Relaxed surfaces of Ba2PtPd3Tl2In2 (P-4m2)

Miller indices refer to the conventional cell with roughly a = 4.8 Å, c = 10.8 Å. A slab's termination, or an adsorbate's site, needn't be the most stable one. Unless it was free, the lattice is the bulk crystal's, which may come from another functional.

A (112) slab with O added as an adsorbate (6 Ba, 6 In, 1 O, 9 Pd, 3 Pt and 6 Tl atoms), relaxed in RPBE with the first 18 atoms held:
31
Lattice="7.0169 0 0 0 13.0612 0 0 0 23.3619" pbc="T T F"
In 5.366 12.77 6.73
Pd 0.485 11.12 7.219
Tl 3.601 4.486 7.429
Tl 6.978 4.461 7.377
Pd 5.298 6.777 7.394
Ba 1.852 1.125 7.51
Pt 3.335 11.119 7.458
Ba 1.848 8.006 7.674
Pd 5.297 2.138 8.09
In 5.398 9.417 8.145
In 1.754 11.267 9.609
Pd 1.754 5.006 9.781
Ba 5.263 12.408 10.336
Tl 0 2.761 10.431
Tl 3.508 2.761 10.431
Pt 0 9.292 10.431
Pd 3.508 9.292 10.431
Ba 5.263 6.176 10.526
Pd 1.729 0.517 11.073
In 1.753 7.297 11.17
In 5.296 9.613 12.561
Pd 5.233 3.157 12.705
Pt 3.75 7.47 12.984
Pd 6.92 7.57 13.092
Ba 1.77 10.404 13.207
Tl 3.389 1.039 13.448
Tl 0.026 1.159 13.591
Ba 1.665 4.586 13.622
Pd 5.267 12.07 13.558
In 5.09 5.445 14.257
O 0.059 6.046 14.585

A (112) slab with O added as an adsorbate (6 Ba, 6 In, 1 O, 9 Pd, 3 Pt and 6 Tl atoms), relaxed in RPBE with the first 18 atoms held:
31
Lattice="7.0169 0 0 0 13.0612 0 0 0 23.3619" pbc="T T F"
In 5.366 12.77 6.73
Pd 0.485 11.12 7.219
Tl 3.601 4.486 7.429
Tl 6.978 4.461 7.377
Pd 5.298 6.777 7.394
Ba 1.852 1.125 7.51
Pt 3.335 11.119 7.458
Ba 1.848 8.006 7.674
Pd 5.297 2.138 8.09
In 5.398 9.417 8.145
In 1.754 11.267 9.609
Pd 1.754 5.006 9.781
Ba 5.263 12.408 10.336
Tl 0 2.761 10.431
Tl 3.508 2.761 10.431
Pt 0 9.292 10.431
Pd 3.508 9.292 10.431
Ba 5.263 6.176 10.526
Pd 1.663 0.516 11.056
In 1.714 7.325 11.094
In 5.337 9.41 12.62
Pd 5.166 3.244 12.655
O 6.141 5.155 12.88
Pt 3.244 7.778 13.228
Ba 1.804 10.765 13.226
Tl 3.466 1.088 13.331
Ba 1.449 4.64 13.422
Pd 0.487 7.943 13.459
Pd 5.239 11.954 13.52
Tl 6.928 1.156 13.597
In 5.323 6.552 14.442

A (112) slab with O added as an adsorbate (6 Ba, 6 In, 1 O, 9 Pd, 3 Pt and 6 Tl atoms), relaxed in RPBE with the first 18 atoms held:
31
Lattice="7.0169 0 0 0 13.0612 0 0 0 23.3619" pbc="T T F"
In 5.366 12.77 6.73
Pd 0.485 11.12 7.219
Tl 3.601 4.486 7.429
Tl 6.978 4.461 7.377
Pd 5.298 6.777 7.394
Ba 1.852 1.125 7.51
Pt 3.335 11.119 7.458
Ba 1.848 8.006 7.674
Pd 5.297 2.138 8.09
In 5.398 9.417 8.145
In 1.754 11.267 9.609
Pd 1.754 5.006 9.781
Ba 5.263 12.408 10.336
Tl 0 2.761 10.431
Tl 3.508 2.761 10.431
Pt 0 9.292 10.431
Pd 3.508 9.292 10.431
Ba 5.263 6.176 10.526
Pd 1.745 0.522 11.077
In 1.721 7.302 11.158
In 5.27 9.552 12.557
Pd 5.277 3.152 12.7
Pt 3.59 7.545 13.039
Pd 6.837 7.437 13.108
Ba 1.782 10.414 13.2
Tl 0.079 1.059 13.531
Tl 3.483 1.078 13.498
Ba 1.862 4.528 13.549
Pd 5.28 12.013 13.557
In 5.44 5.412 14.28
O 3.43 6.071 14.526

A (112) slab with CO added as an adsorbate (6 Ba, 1 C, 6 In, 1 O, 9 Pd, 3 Pt and 6 Tl atoms), relaxed in RPBE with the first 18 atoms held:
32
Lattice="7.0169 0 0 0 13.0612 0 0 0 23.3619" pbc="T T F"
In 5.366 12.77 6.73
Pd 0.485 11.12 7.219
Tl 3.601 4.486 7.429
Tl 6.978 4.461 7.377
Pd 5.298 6.777 7.394
Ba 1.852 1.125 7.51
Pt 3.335 11.119 7.458
Ba 1.848 8.006 7.674
Pd 5.297 2.138 8.09
In 5.398 9.417 8.145
In 1.754 11.267 9.609
Pd 1.754 5.006 9.781
Ba 5.263 12.408 10.336
Tl 0 2.761 10.431
Tl 3.508 2.761 10.431
Pt 0 9.292 10.431
Pd 3.508 9.292 10.431
Ba 5.263 6.176 10.526
Pd 1.748 0.53 11.072
In 1.731 7.335 11.148
Pd 5.272 3.441 12.749
In 5.322 9.211 12.688
Ba 1.771 10.731 13.15
Ba 1.801 4.426 13.324
Tl 3.59 1.117 13.445
Pd 5.256 11.865 13.445
Tl 6.947 1.122 13.49
Pt 3.232 7.564 13.473
Pd 0.442 7.595 13.613
In 5.341 5.905 14.014
C 1.983 7.611 15.032
O 1.972 7.665 16.22

A (112) slab with CO added as an adsorbate (6 Ba, 1 C, 6 In, 1 O, 9 Pd, 3 Pt and 6 Tl atoms), relaxed in RPBE with the first 18 atoms held:
32
Lattice="7.0169 0 0 0 13.0612 0 0 0 23.3619" pbc="T T F"
In 5.366 12.77 6.73
Pd 0.485 11.12 7.219
Tl 3.601 4.486 7.429
Tl 6.978 4.461 7.377
Pd 5.298 6.777 7.394
Ba 1.852 1.125 7.51
Pt 3.335 11.119 7.458
Ba 1.848 8.006 7.674
Pd 5.297 2.138 8.09
In 5.398 9.417 8.145
In 1.754 11.267 9.609
Pd 1.754 5.006 9.781
Ba 5.263 12.408 10.336
Tl 0 2.761 10.431
Tl 3.508 2.761 10.431
Pt 0 9.292 10.431
Pd 3.508 9.292 10.431
Ba 5.263 6.176 10.526
Pd 1.782 0.516 11.098
In 1.636 7.294 11.22
In 5.473 9.238 12.697
Pd 5.333 3.371 12.755
Pt 3.499 7.444 13.163
Ba 1.932 10.619 13.167
Ba 1.923 4.404 13.354
Tl 0.038 1.106 13.536
Tl 3.653 1.07 13.452
Pd 5.366 11.868 13.454
Pd 0.662 7.555 13.886
In 5.483 5.825 14.039
C 0.768 8.013 15.755
O 0.897 8.158 16.901

A (112) slab (6 Ba, 6 In, 9 Pd, 3 Pt and 6 Tl atoms), relaxed in RPBE with the first 18 atoms held:
30
Lattice="7.0169 0 0 0 13.0612 0 0 0 23.3619" pbc="T T F"
In 5.366 12.77 6.73
Pd 0.485 11.12 7.219
Tl 3.601 4.486 7.429
Tl 6.978 4.461 7.377
Pd 5.298 6.777 7.394
Ba 1.852 1.125 7.51
Pt 3.335 11.119 7.458
Ba 1.848 8.006 7.674
Pd 5.297 2.138 8.09
In 5.398 9.417 8.145
In 1.754 11.267 9.609
Pd 1.754 5.006 9.781
Ba 5.263 12.408 10.336
Tl 0 2.761 10.431
Tl 3.508 2.761 10.431
Pt 0 9.292 10.431
Pd 3.508 9.292 10.431
Ba 5.263 6.176 10.526
Pd 1.764 0.518 11.081
In 1.721 7.314 11.134
In 5.38 9.197 12.721
Pd 5.292 3.41 12.764
Ba 1.841 10.579 13.177
Ba 1.83 4.421 13.336
Pt 3.301 7.474 13.305
Pd 5.303 11.847 13.443
Tl 3.603 1.075 13.45
Tl 6.991 1.089 13.487
Pd 0.455 7.478 13.536
In 5.334 5.853 14.109
